Relaxed crystal structures

Th2Al2C3 (Pnnm), relaxed in PBEsol:
{"group": "Pnnm", "cell": {"a": 5.373, "b": 11.513, "c": 3.483}, "sites": [["Th", "4g", 0.3247, 0.3509, 0], ["Al", "4g", 0.3165, 0.0859, 0], ["C", "2a", 0, 0, 0], ["C", "4g", 0.168, 0.6887, 0]]}
